Relaxed structures: F-43m CuCl(110) on P4/nmm AgLaOS(001)

5 cells of CuCl(110) on 6 of AgLaOS(001), with [1-11] along [120]; the film is strained by +2.0% and −3.8% in the plane and +0.8% along its normal. The learned potential PET-MAD placed the film on the substrate, for up to three pairs of terminations. DFT then relaxed up to 6 Å on each side of the interface, with the rest of the substrate held and the rest of the film rigid, and the same atoms of each slab alone.

The interface (24 Ag, 60 Cl, 60 Cu, 24 La, 24 O and 24 S atoms), relaxed in r2SCAN+rVV10:
216
Lattice="4.0521 8.1043 0 -8.1043 8.1043 0 0 0 53.76" pbc="T T F"
Ag 0.002 4.048 6.737
Ag -4.05 8.1 6.737
Ag 0.002 8.1 6.737
Ag -4.05 12.152 6.737
Ag 0.002 12.152 6.737
Ag -4.05 16.204 6.737
S -0.01 2.021 7.941
S -4.062 6.073 7.941
S -0.01 6.073 7.941
S -4.062 10.125 7.941
S -0.01 10.125 7.941
S -4.062 14.177 7.941
La -2.028 4.052 9.59
La 2.024 4.052 9.59
La -6.08 8.104 9.59
La -2.028 8.104 9.59
La 2.024 8.104 9.59
La -2.028 12.156 9.59
O -2.027 2.026 10.806
O -0.001 4.051 10.78
O -6.079 6.078 10.806
O -2.027 6.078 10.806
O 2.026 6.078 10.806
O -4.053 8.103 10.78
O -0.001 8.103 10.78
O 4.051 8.103 10.78
O -6.079 10.13 10.806
O -2.027 10.13 10.806
O -4.053 12.155 10.78
O -0.001 12.155 10.78
La 0 2.026 12.036
La -4.052 6.078 12.036
La 0 6.078 12.036
La -4.052 10.13 12.036
La 0 10.13 12.036
La -4.052 14.182 12.036
S -2.026 4.052 13.571
S 2.026 4.052 13.571
S -6.078 8.104 13.571
S -2.026 8.104 13.571
S 2.026 8.104 13.571
S -2.026 12.156 13.571
Ag 0 0 15.309
Ag -2.026 2.026 15.309
Ag -4.052 4.052 15.309
Ag 0 4.052 15.309
Ag -6.078 6.078 15.309
Ag -2.026 6.078 15.309
Ag 2.026 6.078 15.309
Ag -4.052 8.104 15.309
Ag 0 8.104 15.309
Ag -6.078 10.13 15.309
Ag -2.026 10.13 15.309
Ag -4.052 12.156 15.309
S 0 2.026 17.047
S -4.052 6.078 17.047
S 0 6.078 17.047
S -4.052 10.13 17.047
S 0 10.13 17.047
S -4.052 14.182 17.047
La -2.026 4.052 18.582
La 2.026 4.052 18.582
La -6.078 8.104 18.582
La -2.026 8.104 18.582
La 2.026 8.104 18.582
La -2.026 12.156 18.582
O 0 0.002 19.793
O -2.028 2.032 19.833
O -0.015 4.057 19.808
O -2.028 6.071 19.817
O 2.026 6.094 19.82
O -4.052 8.108 19.796
O 0.006 8.104 19.791
O -6.07 10.134 19.792
O -2.034 10.133 19.842
O -4.047 12.163 19.814
O -0.006 12.157 19.834
O -2.031 14.182 19.839
La 0.024 2.016 21.039
La -4.05 6.108 21.042
La 0.005 10.102 21.033
La -4.069 14.199 21.047
La 0.009 6.083 21.059
La -4.077 10.133 21.061
S 1.96 4.096 22.583
S -1.958 7.965 22.584
S -6.061 8.22 22.607
S 2.059 8.239 22.747
S -2.093 4.1 22.802
S -2.174 12.182 22.815
Cu -1.97 2.096 23.646
Ag 2.074 6.155 23.94
Ag -1.949 10.028 23.879
Ag -6.157 6.241 23.952
Ag -6.283 10.213 24.023
Ag -4.133 4.187 24.228
Ag -2.023 6.147 24.245
Cl -0.792 2.812 25.724
Cl -3.664 8.472 25.684
Cl -0.136 9.436 25.794
Cl -5.673 12.809 26.186
Cu -3.825 6.354 26.357
Cl -6.305 6.44 26.507
Cu -1.578 7.68 26.48
Cu 1.199 2.849 26.62
Cu -3.65 12.924 27.077
Cl 2.626 8.105 27.324
Cu -1.201 3.929 27.603
Cl -3.592 4.529 27.59
Cl -0.413 6.14 27.65
Cu -0.797 9.853 27.832
Cu -3.443 8.779 27.888
Cl -5.959 9.45 27.982
Cl -2.793 11.091 28.101
Cu 2.486 6.103 28.288
Cu -7.542 7.546 28.326
Cu -1.19 7.595 29.166
Cu -4.189 5.564 29.463
Cu 2.545 8.567 29.469
Cu 0.719 1.915 29.563
Cl -1.162 3.053 29.735
Cu -3.779 12.551 29.658
Cl 2.086 4.566 29.834
Cl -3.373 7.798 29.888
Cl -0.016 9.459 29.881
Cl -2.393 14.374 29.902
Cu -1.603 4.284 31.618
Cl -3.866 4.757 31.618
Cu 1.638 5.905 31.618
Cl -0.624 6.378 31.618
Cu -7.277 7.526 31.618
Cl 2.617 7.998 31.618
Cu -4.035 9.146 31.618
Cl -6.297 9.619 31.618
Cu -0.793 10.767 31.618
Cl -3.056 11.24 31.618
Cu 1.233 2.663 33.516
Cl -1.03 3.136 33.517
Cl 2.212 4.757 33.517
Cu -4.44 5.905 33.516
Cu -1.198 7.525 33.516
Cl -3.461 7.998 33.517
Cu 2.043 9.146 33.516
Cl -0.219 9.619 33.517
Cu -3.63 12.388 33.516
Cl -2.651 14.482 33.517
Cu -1.603 4.284 35.415
Cl -3.866 4.757 35.415
Cu 1.638 5.905 35.415
Cl -0.624 6.378 35.415
Cu -7.277 7.526 35.415
Cl 2.617 7.998 35.415
Cu -4.035 9.146 35.415
Cl -6.297 9.619 35.415
Cu -0.793 10.767 35.415
Cl -3.056 11.24 35.415
Cu 1.233 2.663 37.314
Cl -1.03 3.136 37.314
Cl 2.212 4.757 37.314
Cu -4.44 5.905 37.314
Cu -1.198 7.525 37.314
Cl -3.461 7.998 37.314
Cu 2.043 9.146 37.314
Cl -0.219 9.619 37.314
Cu -3.63 12.388 37.314
Cl -2.651 14.482 37.314
Cu -1.603 4.284 39.212
Cl -3.866 4.757 39.213
Cu 1.638 5.905 39.212
Cl -0.624 6.378 39.213
Cu -7.277 7.526 39.212
Cl 2.617 7.998 39.213
Cu -4.035 9.146 39.212
Cl -6.297 9.619 39.213
Cu -0.793 10.767 39.212
Cl -3.056 11.24 39.213
Cu 1.233 2.663 41.111
Cl -1.03 3.136 41.111
Cl 2.212 4.757 41.111
Cu -4.44 5.905 41.111
Cu -1.198 7.525 41.111
Cl -3.461 7.998 41.111
Cu 2.043 9.146 41.111
Cl -0.219 9.619 41.111
Cu -3.63 12.388 41.111
Cl -2.651 14.482 41.111
Cl -3.768 4.558 42.808
Cl -0.527 6.179 42.808
Cl 2.715 7.8 42.808
Cl -6.2 9.421 42.808
Cl -2.958 11.042 42.808
Cu -1.551 4.167 43.369
Cu 1.69 5.787 43.369
Cu -7.224 7.408 43.369
Cu -3.983 9.029 43.369
Cu -0.741 10.65 43.369
Cl -0.777 2.671 44.842
Cl -3.208 7.534 44.842
Cl 0.034 9.155 44.842
Cl -5.639 12.396 44.842
Cl -2.398 14.017 44.842
Cu -4.041 5.162 44.953
Cu -0.799 6.783 44.953
Cu 2.442 8.404 44.953
Cu -6.472 10.024 44.953
Cu -3.23 11.645 44.953
Cu -1.676 4.462 45.907
Cu 1.566 6.083 45.907
Cu -7.349 7.704 45.907
Cu -4.107 9.325 45.907
Cu -0.865 10.945 45.907
Cl -3.681 4.423 47.011
Cl -0.44 6.044 47.011
Cl 2.802 7.665 47.011
Cl -6.113 9.286 47.011
Cl -2.871 10.907 47.011

The strained slab of F-43m CuCl(110) alone (60 Cl and 60 Cu atoms), relaxed in r2SCAN+rVV10:
120
Lattice="4.0521 8.1043 0 -8.1043 8.1043 0 0 0 34.56" pbc="T T F"
Cl -0.819 2.882 6.644
Cl -3.253 7.743 6.642
Cl -0.015 9.371 6.64
Cl -5.686 12.614 6.634
Cl -2.445 14.232 6.639
Cu 1.189 2.926 7.743
Cu -4.493 6.163 7.744
Cu -1.249 7.788 7.743
Cu 1.992 9.407 7.745
Cu -3.681 12.649 7.739
Cu -1.177 3.621 8.697
Cu 2.056 5.243 8.695
Cu -6.856 6.863 8.697
Cu -3.616 8.483 8.695
Cu -0.371 10.107 8.698
Cl -3.592 4.377 8.806
Cl -0.35 5.998 8.804
Cl 2.892 7.617 8.806
Cl -6.023 9.237 8.805
Cl -2.784 10.861 8.803
Cu 1.305 2.625 10.28
Cu -4.369 5.865 10.282
Cu -1.127 7.487 10.281
Cu 2.112 9.109 10.28
Cu -3.558 12.352 10.277
Cl -0.915 3.023 10.837
Cl -3.346 7.886 10.837
Cl -0.105 9.505 10.838
Cl -5.777 12.748 10.838
Cl -2.535 14.368 10.837
Cu -1.587 4.371 12.533
Cl -3.85 4.844 12.533
Cu 1.655 5.992 12.533
Cl -0.608 6.465 12.533
Cu -7.26 7.613 12.533
Cl 2.634 8.086 12.533
Cu -4.018 9.234 12.533
Cl -6.281 9.707 12.533
Cu -0.777 10.855 12.533
Cl -3.039 11.328 12.533
Cu 1.25 2.75 14.432
Cl -1.013 3.223 14.432
Cl 2.228 4.844 14.432
Cu -4.423 5.992 14.432
Cu -1.182 7.613 14.432
Cl -3.445 8.086 14.432
Cu 2.06 9.234 14.432
Cl -0.203 9.707 14.432
Cu -3.613 12.476 14.432
Cl -2.634 14.569 14.432
Cu -1.587 4.371 16.33
Cl -3.85 4.844 16.331
Cu 1.655 5.992 16.33
Cl -0.608 6.465 16.331
Cu -7.26 7.613 16.33
Cl 2.634 8.086 16.331
Cu -4.018 9.234 16.33
Cl -6.281 9.707 16.331
Cu -0.777 10.855 16.33
Cl -3.039 11.328 16.331
Cu 1.25 2.75 18.229
Cl -1.013 3.223 18.229
Cl 2.228 4.844 18.229
Cu -4.423 5.992 18.229
Cu -1.182 7.613 18.229
Cl -3.445 8.086 18.229
Cu 2.06 9.234 18.229
Cl -0.203 9.707 18.229
Cu -3.613 12.476 18.229
Cl -2.634 14.569 18.229
Cu -1.587 4.371 20.128
Cl -3.85 4.844 20.128
Cu 1.655 5.992 20.128
Cl -0.608 6.465 20.128
Cu -7.26 7.613 20.128
Cl 2.634 8.086 20.128
Cu -4.018 9.234 20.128
Cl -6.281 9.707 20.128
Cu -0.777 10.855 20.128
Cl -3.039 11.328 20.128
Cu 1.25 2.75 22.026
Cl -1.013 3.223 22.027
Cl 2.228 4.844 22.027
Cu -4.423 5.992 22.026
Cu -1.182 7.613 22.026
Cl -3.445 8.086 22.027
Cu 2.06 9.234 22.026
Cl -0.203 9.707 22.027
Cu -3.613 12.476 22.026
Cl -2.634 14.569 22.027
Cl -3.752 4.646 23.723
Cl -0.51 6.266 23.723
Cl 2.732 7.887 23.723
Cl -6.183 9.508 23.723
Cl -2.941 11.129 23.723
Cu -1.535 4.254 24.284
Cu 1.707 5.875 24.284
Cu -7.208 7.496 24.284
Cu -3.966 9.117 24.284
Cu -0.725 10.738 24.284
Cl -0.76 2.759 25.757
Cl -3.192 7.621 25.757
Cl 0.05 9.242 25.757
Cl -5.623 12.484 25.757
Cl -2.381 14.105 25.757
Cu -4.024 5.249 25.868
Cu -0.783 6.87 25.868
Cu 2.459 8.491 25.868
Cu -6.456 10.112 25.868
Cu -3.214 11.733 25.868
Cu -1.659 4.55 26.822
Cu 1.583 6.17 26.822
Cu -7.332 7.791 26.822
Cu -4.09 9.412 26.822
Cu -0.849 11.033 26.822
Cl -3.665 4.511 27.926
Cl -0.423 6.132 27.926
Cl 2.819 7.753 27.926
Cl -6.096 9.373 27.926
Cl -2.854 10.994 27.926
